Relaxed structures from a DFT study of the reaction O-Hf(C5H5)(NMe2)2* + H2S → O-Hf(C5H5)(NMe2)(SH)* + HNMe2 (co-reactant's ligand exchange; following O-H* + HfCp(NMe2)3 → O-Hf(C5H5)(NMe2)2* + HNMe2; the grafted Hf is bonded to one O of the surface) on α-cristobalite SiO2(101) with 4.9 single silanols per nm²

They can include metastable forms and reference structures, such as a clean host or a free molecule. Learned potentials proposed many of the starting structures, and made any amorphous part.

A slab (C7H27HfNO64SSi32), relaxed in r2SCAN+rVV10 with the first 40 atoms held:
133
Lattice="12.8567 0 0 -2.0524 12.6918 0 0 0 27.5" pbc="T T F"
H 7.08 2.814 6
H 3.353 5.987 6
H -0.375 9.16 6
H 8.755 12.333 6
H 1.73 0.184 6.474
H 10.859 3.357 6.474
H 7.132 6.53 6.474
H 3.405 9.703 6.474
O 5.86 1.102 7.332
O 2.133 4.275 7.332
O 11.262 7.448 7.332
O 7.535 10.621 7.332
Si 6.589 2.542 7.355
Si 2.862 5.715 7.355
Si -0.866 8.888 7.355
Si 8.264 12.061 7.355
Si 2.254 0.294 7.843
O 9.266 0.518 7.774
Si 11.383 3.467 7.843
O 5.539 3.691 7.774
Si 7.656 6.64 7.843
O 1.812 6.864 7.774
Si 3.929 9.813 7.843
O 10.942 10.037 7.774
O 0 2.816 7.898
O 9.129 5.989 7.898
O 5.402 9.162 7.898
O 1.675 12.335 7.898
Si 5.232 0.017 8.345
O 2.383 1.84 8.29
Si 1.505 3.19 8.345
O 11.512 5.013 8.29
Si 10.634 6.363 8.345
O 7.785 8.186 8.29
Si 6.907 9.536 8.345
O 4.058 11.358 8.29
O 7.806 2.577 8.414
O 4.078 5.75 8.414
O 0.351 8.923 8.414
O 9.48 12.096 8.414
Si 10.774 11.238 8.846
Si 9.109 1.72 8.854
O 10.408 2.678 8.863
Si 5.378 4.892 8.854
O 6.68 5.848 8.863
Si 1.651 8.066 8.854
O 2.953 9.022 8.864
O -0.774 12.186 8.867
O 1.528 3.847 9.814
O 10.673 7.011 9.82
O 6.944 10.189 9.817
O 5.222 0.611 9.852
O 10.51 10.654 10.327
O 8.947 1.154 10.359
O 5.195 4.323 10.356
O 1.473 7.494 10.357
O 0.143 2.134 11.232
O 9.227 5.328 11.214
O 5.473 8.525 11.199
Si 4.606 0.412 11.335
Si 0.882 3.576 11.261
Si 10.003 6.748 11.256
Si 6.27 9.936 11.252
O 1.737 11.707 11.39
O -0.168 4.757 11.608
O 8.973 7.942 11.595
O 5.263 11.144 11.601
O 3.626 1.649 11.677
Si 11.045 10.825 11.841
Si 9.437 1.365 11.891
Si 5.685 4.544 11.885
Si 1.94 7.698 11.895
O -0.352 10.158 11.963
O 10.913 0.766 12.142
O 7.158 3.932 12.123
O 3.423 7.111 12.148
O 5.813 6.117 12.238
O -1.651 12.382 12.244
O 9.539 2.931 12.276
Si 4.975 7.488 12.346
O 2.029 9.254 12.31
O 5.803 0.425 12.425
Si 12.473 1.098 12.371
O 2.05 3.639 12.368
Si 8.703 4.306 12.365
O 11.161 6.766 12.388
O 7.427 9.93 12.384
Si 1.138 10.603 12.415
Si -0.38 5.894 12.743
Si 8.742 9.062 12.742
O 8.391 0.578 12.836
Si 3.366 2.796 12.798
O 0.899 6.882 12.833
O 10.016 10.056 12.833
Si 5.078 12.26 12.765
O 4.643 3.791 12.861
O -0.118 1.77 13.831
O 8.924 5.022 13.817
O 5.226 8.198 13.798
O 1.136 11.168 13.917
H 0.802 1.76 14.142
H 6.133 8.156 14.133
O 2.952 2.178 14.23
H 9.821 4.96 14.171
O -0.73 5.2 14.176
O 8.397 8.329 14.157
H 5.002 10.562 14.205
O 4.891 11.52 14.202
H 8.707 7.421 14.264
H -0.305 4.359 14.376
H 3.598 1.707 14.802
H 3.215 8.848 14.799
H -1.55 11.567 14.77
H 0.707 8.175 15.45
C 2.716 9.094 15.722
H 5.853 0.165 15.839
C -1.705 11.757 15.831
H 12.641 0.001 15.926
Hf 1.355 11.229 15.853
C 1.388 8.745 16.066
H 10.526 10.947 16.235
S 4.693 0.608 16.36
N -0.434 11.838 16.527
C 3.257 9.851 16.781
H 4.244 10.288 16.816
C 1.12 9.26 17.36
C 2.271 9.951 17.798
H 0.193 9.158 17.903
C -0.61 12.125 17.938
H 0.973 0.415 18.077
H -1.246 11.376 18.431
H 0.352 12.153 18.456
H 2.384 10.477 18.734

A slab (C7H27HfNO64SSi32), relaxed in r2SCAN+rVV10 with the first 40 atoms held:
133
Lattice="12.8567 0 0 -2.0524 12.6918 0 0 0 27.5" pbc="T T F"
H 7.08 2.814 6
H 3.353 5.987 6
H -0.375 9.16 6
H 8.755 12.333 6
H 1.73 0.184 6.474
H 10.859 3.357 6.474
H 7.132 6.53 6.474
H 3.405 9.703 6.474
O 5.86 1.102 7.332
O 2.133 4.275 7.332
O 11.262 7.448 7.332
O 7.535 10.621 7.332
Si 6.589 2.542 7.355
Si 2.862 5.715 7.355
Si -0.866 8.888 7.355
Si 8.264 12.061 7.355
Si 2.254 0.294 7.843
O 9.266 0.518 7.774
Si 11.383 3.467 7.843
O 5.539 3.691 7.774
Si 7.656 6.64 7.843
O 1.812 6.864 7.774
Si 3.929 9.813 7.843
O 10.942 10.037 7.774
O 0 2.816 7.898
O 9.129 5.989 7.898
O 5.402 9.162 7.898
O 1.675 12.335 7.898
Si 5.232 0.017 8.345
O 2.383 1.84 8.29
Si 1.505 3.19 8.345
O 11.512 5.013 8.29
Si 10.634 6.363 8.345
O 7.785 8.186 8.29
Si 6.907 9.536 8.345
O 4.058 11.358 8.29
O 7.806 2.577 8.414
O 4.078 5.75 8.414
O 0.351 8.923 8.414
O 9.48 12.096 8.414
Si 9.102 1.72 8.846
O 10.41 2.67 8.866
Si 5.38 4.893 8.851
O 6.681 5.85 8.863
Si 1.651 8.064 8.851
O 2.952 9.02 8.864
Si 10.776 11.238 8.851
O -0.775 12.191 8.867
O 5.244 0.642 9.838
O 1.532 3.802 9.837
O 10.685 7.012 9.819
O 6.938 10.18 9.823
O 8.871 1.15 10.337
O 5.21 4.316 10.348
O 1.465 7.471 10.343
O 10.546 10.673 10.348
O 9.295 5.287 11.207
O 5.504 8.5 11.229
Si 4.616 0.403 11.309
O 0.141 2.137 11.328
Si 0.92 3.558 11.305
Si 10.035 6.725 11.26
Si 6.29 9.915 11.271
O 1.746 11.696 11.273
O -0.112 4.759 11.638
O 8.984 7.897 11.61
O 5.271 11.109 11.634
O 3.636 1.626 11.694
Si 9.413 1.325 11.848
Si 5.728 4.532 11.868
Si 1.965 7.686 11.869
Si 11.063 10.819 11.872
O 10.877 0.659 11.974
O -0.319 10.191 12.019
O 7.203 3.914 12.085
O 3.437 7.067 12.1
O 5.847 6.1 12.236
O 2.072 9.251 12.237
O 9.576 2.88 12.262
Si 8.75 4.265 12.347
O -1.689 12.368 12.339
O 5.794 0.369 12.419
Si 12.389 1.064 12.369
O 2.091 3.608 12.41
O 11.193 6.757 12.39
Si 4.98 7.454 12.355
O 7.464 9.909 12.383
Si 1.208 10.616 12.356
O 8.39 0.565 12.836
Si 3.422 2.777 12.824
O 4.7 3.772 12.845
Si -0.34 5.903 12.758
O 0.926 6.906 12.839
Si 8.764 9.025 12.752
O 10.049 10.008 12.844
Si 5.085 12.237 12.782
O 12.489 1.78 13.831
O 8.962 4.971 13.805
O 5.146 8.123 13.831
O 1.37 11.221 13.828
H 9.863 4.932 14.154
O -0.682 5.215 14.197
H 6.051 8.234 14.153
O 8.43 8.303 14.173
O 3.129 2.188 14.291
H 8.679 7.374 14.255
O 4.992 11.57 14.259
H -0.233 4.386 14.395
H 4.472 10.766 14.383
H 12.325 1.248 14.613
H -1.391 11.927 14.737
H 3.846 1.808 14.832
H 1.428 8.662 14.975
H 3.047 7.995 15.179
H 5.987 0.161 15.625
C 2.244 8.534 15.694
C -0.966 11.803 15.721
Hf 1.513 11.383 15.771
H -1.013 9.589 15.977
N 2.715 9.822 16.192
H 1.645 1.184 16.299
S 4.971 0.622 16.389
C -0.729 10.56 16.359
C 1.609 0.132 16.542
H 1.869 7.901 16.51
H 4.621 9.12 16.738
C 3.772 9.664 17.172
H 4.126 10.638 17.512
C -0.077 10.817 17.594
C 0.106 12.214 17.7
H 3.431 9.093 18.047
H 0.232 10.075 18.315
H 2.647 0.038 18.513

A slab (C7H27HfNO64SSi32), relaxed in r2SCAN+rVV10 with the first 40 atoms held:
133
Lattice="12.8567 0 0 -2.0524 12.6918 0 0 0 27.5" pbc="T T F"
H 7.08 2.814 6
H 3.353 5.987 6
H -0.375 9.16 6
H 8.755 12.333 6
H 1.73 0.184 6.474
H 10.859 3.357 6.474
H 7.132 6.53 6.474
H 3.405 9.703 6.474
O 5.86 1.102 7.332
O 2.133 4.275 7.332
O 11.262 7.448 7.332
O 7.535 10.621 7.332
Si 6.589 2.542 7.355
Si 2.862 5.715 7.355
Si -0.866 8.888 7.355
Si 8.264 12.061 7.355
Si 2.254 0.294 7.843
O 9.266 0.518 7.774
Si 11.383 3.467 7.843
O 5.539 3.691 7.774
Si 7.656 6.64 7.843
O 1.812 6.864 7.774
Si 3.929 9.813 7.843
O 10.942 10.037 7.774
O 0 2.816 7.898
O 9.129 5.989 7.898
O 5.402 9.162 7.898
O 1.675 12.335 7.898
Si 5.232 0.017 8.345
O 2.383 1.84 8.29
Si 1.505 3.19 8.345
O 11.512 5.013 8.29
Si 10.634 6.363 8.345
O 7.785 8.186 8.29
Si 6.907 9.536 8.345
O 4.058 11.358 8.29
O 7.806 2.577 8.414
O 4.078 5.75 8.414
O 0.351 8.923 8.414
O 9.48 12.096 8.414
Si 9.11 1.721 8.848
Si 10.775 11.238 8.849
O 10.408 2.68 8.863
Si 5.377 4.89 8.852
O 6.678 5.848 8.863
Si 1.651 8.064 8.852
O 2.952 9.022 8.864
O -0.773 12.187 8.866
O 1.535 3.865 9.804
O 10.671 7.016 9.819
O 6.927 10.176 9.828
O 5.222 0.612 9.853
O 8.951 1.148 10.348
O 5.198 4.287 10.341
O 1.475 7.469 10.345
O 10.525 10.674 10.34
O 0.175 2.136 11.206
O 9.205 5.363 11.221
Si 4.609 0.414 11.337
Si 0.894 3.588 11.25
Si 10.004 6.769 11.259
O 5.467 8.553 11.272
Si 6.273 9.956 11.283
O 1.763 11.7 11.403
O -0.171 4.752 11.606
O 8.995 7.979 11.604
O 5.293 11.187 11.636
O 3.618 1.641 11.686
Si 9.471 1.386 11.863
Si 5.702 4.52 11.864
Si 1.959 7.671 11.877
Si 11.076 10.845 11.851
O -0.328 10.165 11.963
O 10.94 0.769 12.108
O 7.173 3.9 12.105
O 3.434 7.066 12.127
O 9.585 2.955 12.222
O 5.84 6.097 12.171
O 2.055 9.227 12.274
O -1.616 12.402 12.258
O 5.807 0.453 12.43
Si 12.496 1.114 12.351
O 2.065 3.658 12.354
Si 8.711 4.305 12.35
O 11.166 6.768 12.387
Si 4.982 7.45 12.362
O 7.446 9.962 12.403
Si 1.173 10.578 12.417
Si -0.377 5.892 12.739
O 8.429 0.624 12.832
Si 3.37 2.803 12.794
O 0.91 6.87 12.823
Si 8.766 9.097 12.752
O 10.04 10.089 12.847
Si 5.099 12.327 12.773
O 4.661 3.78 12.855
O -0.131 1.821 13.802
O 8.925 4.982 13.82
O 5.222 8.038 13.859
O 1.202 11.097 13.929
H 0.791 1.882 14.098
O 2.924 2.206 14.227
H 9.823 4.92 14.172
O -0.726 5.202 14.174
H 6.137 8.04 14.168
O 8.423 8.375 14.174
O 4.875 11.672 14.248
H 8.799 7.501 14.327
H -0.309 4.356 14.368
H 5.615 11.181 14.613
H 3.523 1.706 14.827
H 1.534 8.034 14.996
H -0.514 12.683 14.957
H 3.867 9.313 15.215
H 10.795 11.932 15.346
H 5.624 0.229 15.721
C 1.862 8.609 15.85
C -1.152 12.362 15.787
Hf 1.368 11.047 15.885
C 3.098 9.287 15.971
S 4.507 0.538 16.411
H 0.619 0.567 16.353
N -0.46 11.395 16.633
C 1.122 8.834 17.033
H 0.13 8.459 17.233
C 3.121 9.931 17.232
H 10.646 10.449 17.324
H 3.92 10.544 17.62
C -1.312 10.952 17.71
C 1.899 9.651 17.889
H -1.651 11.804 18.314
H -0.787 10.263 18.369
H 1.606 10.019 18.861

A slab (C7H27HfNO64SSi32), relaxed in r2SCAN+rVV10 with the first 40 atoms held:
133
Lattice="12.8567 0 0 -2.0524 12.6918 0 0 0 27.5" pbc="T T F"
H 7.08 2.814 6
H 3.353 5.987 6
H -0.375 9.16 6
H 8.755 12.333 6
H 1.73 0.184 6.474
H 10.859 3.357 6.474
H 7.132 6.53 6.474
H 3.405 9.703 6.474
O 5.86 1.102 7.332
O 2.133 4.275 7.332
O 11.262 7.448 7.332
O 7.535 10.621 7.332
Si 6.589 2.542 7.355
Si 2.862 5.715 7.355
Si -0.866 8.888 7.355
Si 8.264 12.061 7.355
Si 2.254 0.294 7.843
O 9.266 0.518 7.774
Si 11.383 3.467 7.843
O 5.539 3.691 7.774
Si 7.656 6.64 7.843
O 1.812 6.864 7.774
Si 3.929 9.813 7.843
O 10.942 10.037 7.774
O 0 2.816 7.898
O 9.129 5.989 7.898
O 5.402 9.162 7.898
O 1.675 12.335 7.898
Si 5.232 0.017 8.345
O 2.383 1.84 8.29
Si 1.505 3.19 8.345
O 11.512 5.013 8.29
Si 10.634 6.363 8.345
O 7.785 8.186 8.29
Si 6.907 9.536 8.345
O 4.058 11.358 8.29
O 7.806 2.577 8.414
O 4.078 5.75 8.414
O 0.351 8.923 8.414
O 9.48 12.096 8.414
Si 9.108 1.72 8.853
O 10.408 2.677 8.864
Si 5.376 4.891 8.859
O 6.68 5.846 8.864
Si 1.649 8.065 8.852
O 2.954 9.018 8.865
Si 10.776 11.239 8.853
O -0.773 12.189 8.865
O 5.234 0.64 9.842
O 1.521 3.856 9.806
O 10.663 7.002 9.825
O 6.956 10.166 9.823
O 10.544 10.677 10.348
O 8.934 1.152 10.355
O 5.184 4.334 10.368
O 1.45 7.495 10.353
O 0.138 2.129 11.217
Si 0.873 3.574 11.248
O 9.207 5.321 11.222
O 5.48 8.487 11.213
Si 4.604 0.389 11.311
Si 9.989 6.74 11.26
Si 6.27 9.904 11.251
O 1.756 11.668 11.27
O -0.182 4.75 11.596
O 8.962 7.937 11.6
O 5.251 11.114 11.558
O 3.6 1.591 11.705
Si 9.417 1.356 11.889
Si 5.655 4.525 11.909
Si 1.914 7.686 11.891
Si 11.046 10.849 11.878
O -0.343 10.201 12.035
O 10.898 0.77 12.132
O 7.135 3.927 12.141
O 3.394 7.09 12.13
O 9.509 2.919 12.286
O 2.057 3.645 12.335
O 5.766 6.091 12.306
O 2.022 9.242 12.311
O -1.665 12.406 12.292
O 5.787 0.37 12.419
Si 12.452 1.12 12.376
Si 8.682 4.3 12.372
O 11.144 6.749 12.395
Si 4.939 7.473 12.362
O 7.411 9.914 12.396
Si 1.18 10.623 12.368
Si -0.396 5.874 12.742
Si 5.075 12.213 12.738
O 8.372 0.55 12.821
Si 3.329 2.758 12.805
O 0.875 6.874 12.834
Si 8.737 9.057 12.751
O 10.003 10.056 12.829
O 4.628 3.73 12.872
O -0.167 1.852 13.812
O 8.907 5.012 13.826
O 5.134 8.213 13.812
O 1.334 11.296 13.821
H 0.749 1.851 14.136
H 4.921 10.47 14.107
O 2.84 2.179 14.224
H 9.812 4.966 14.165
O -0.729 5.15 14.164
H 6.037 8.195 14.162
O 8.399 8.32 14.165
O 4.924 11.435 14.159
H -0.412 4.245 14.273
H 8.696 7.407 14.259
H 3.281 1.518 14.84
H 2.845 8.882 15.043
H 5.726 0.326 15.257
H 5.395 2.01 15.696
Hf 1.134 11.423 15.744
C 2.442 9.312 15.948
S -1.304 11.645 15.895
C 5.269 0.965 16.011
H 0.447 8.342 16.124
N 3.853 0.64 16.177
C 1.182 9.029 16.518
H 4.043 10.737 16.564
C 3.079 10.289 16.756
H 5.822 0.83 16.951
H 3.358 2.513 17.014
H -1.525 10.958 17.025
C 3.263 1.445 17.245
H 2.203 1.215 17.356
C 1.042 9.824 17.686
C 2.218 10.594 17.838
H 3.766 1.266 18.205
H 0.191 9.83 18.349
H 2.416 11.309 18.623
